Relaxed crystal structures

Sr5Ag2Bi5 (C2/m), relaxed in r2SCAN+rVV10:
{"group": "C2/m", "cell": {"a": 17.221, "b": 4.769, "c": 12.684, "beta": 130.9}, "sites": [["Sr", "2a", 0, 0, 0], ["Sr", "4i", 0.1047, 0, 0.4109], ["Sr", "4i", 0.191, 0, 0.8164], ["Ag", "4i", 0.3612, 0, 0.7538], ["Bi", "2d", 0, 0.5, 0.5], ["Bi", "4i", 0.2549, 0, 0.3238], ["Bi", "4i", 0.4332, 0, 0.1378]]}

SrBi4Te4 (P-3m1), relaxed in r2SCAN+rVV10:
{"group": "P-3m1", "cell": {"a": 4.497, "c": 18.23}, "sites": [["Sr", "1a", 0, 0, 0], ["Te", "2d", "1/3", "2/3", 0.1109], ["Bi", "2d", "2/3", "1/3", 0.2214], ["Te", "2c", 0, 0, 0.3122], ["Bi", "2d", "1/3", "2/3", 0.4556]]}

SrBi3Te4 (Pm-3m), relaxed in r2SCAN+rVV10:
{"group": "Pm-3m", "cell": {"a": 6.492}, "sites": [["Sr", "1a", 0, 0, 0], ["Bi", "3c", 0, 0.5, 0.5], ["Te", "1b", 0.5, 0.5, 0.5], ["Te", "3d", 0.5, 0, 0]]}

BiTe (Fm-3m), relaxed in r2SCAN+rVV10:
{"group": "Fm-3m", "cell": {"a": 6.431}, "sites": [["Bi", "4a", 0, 0, 0], ["Te", "4b", 0.5, 0.5, 0.5]]}

SrCaBi6 (Fm-3m), relaxed in r2SCAN+rVV10:
{"group": "Fm-3m", "cell": {"a": 9.959}, "sites": [["Sr", "4a", 0, 0, 0], ["Ca", "4b", 0.5, 0.5, 0.5], ["Bi", "24d", 0, 0.25, 0.25]]}

SrAg2Si2 (I4/mmm), relaxed in r2SCAN+rVV10:
{"group": "I4/mmm", "cell": {"a": 4.363, "c": 10.474}, "sites": [["Sr", "2a", 0, 0, 0], ["Ag", "4d", 0, 0.5, 0.25], ["Si", "4e", 0, 0, 0.389]]}

SrPbBi2 (P4/mmm), relaxed in r2SCAN+rVV10:
{"group": "P4/mmm", "cell": {"a": 5.159, "c": 4.745}, "sites": [["Sr", "1a", 0, 0, 0], ["Pb", "1c", 0.5, 0.5, 0], ["Bi", "2e", 0, 0.5, 0.5]]}

Sr3CaBi12 (Im-3m), relaxed in r2SCAN+rVV10:
{"group": "Im-3m", "cell": {"a": 10.003}, "sites": [["Ca", "2a", 0, 0, 0], ["Sr", "6b", 0, 0.5, 0.5], ["Bi", "24h", 0, 0.2468, 0.2468]]}

Sr3CaBi12 (Pm), relaxed in r2SCAN+rVV10:
{"group": "Pm", "cell": {"a": 10.481, "b": 8.589, "c": 6.501, "beta": 111.43}, "sites": [["Ca", "1b", 0.1315, 0.5, 0.345], ["Sr", "1b", 0.8064, 0.5, 0.754], ["Sr", "1a", 0.631, 0, 0.3538], ["Sr", "1a", 0.3072, 0, 0.7607], ["Bi", "1a", 0.0045, 0, 0.2962], ["Bi", "1a", 0.9383, 0, 0.8082], ["Bi", "1b", 0.5022, 0.5, 0.291], ["Bi", "1b", 0.4322, 0.5, 0.8013], ["Bi", "2c", 0.8375, 0.2952, 0.278], ["Bi", "2c", 0.1072, 0.2959, 0.8283], ["Bi", "2c", 0.328, 0.2137, 0.2815], ["Bi", "2c", 0.6073, 0.2076, 0.8332]]}

Sr3CaBi12 (P4/mmm), relaxed in r2SCAN+rVV10:
{"group": "P4/mmm", "cell": {"a": 5.01, "c": 19.919}, "sites": [["Ca", "1a", 0, 0, 0], ["Sr", "2g", 0, 0, 0.2473], ["Sr", "1b", 0, 0, 0.5], ["Bi", "1c", 0.5, 0.5, 0], ["Bi", "2h", 0.5, 0.5, 0.2487], ["Bi", "1d", 0.5, 0.5, 0.5], ["Bi", "4i", 0, 0.5, 0.1205], ["Bi", "4i", 0, 0.5, 0.3734]]}
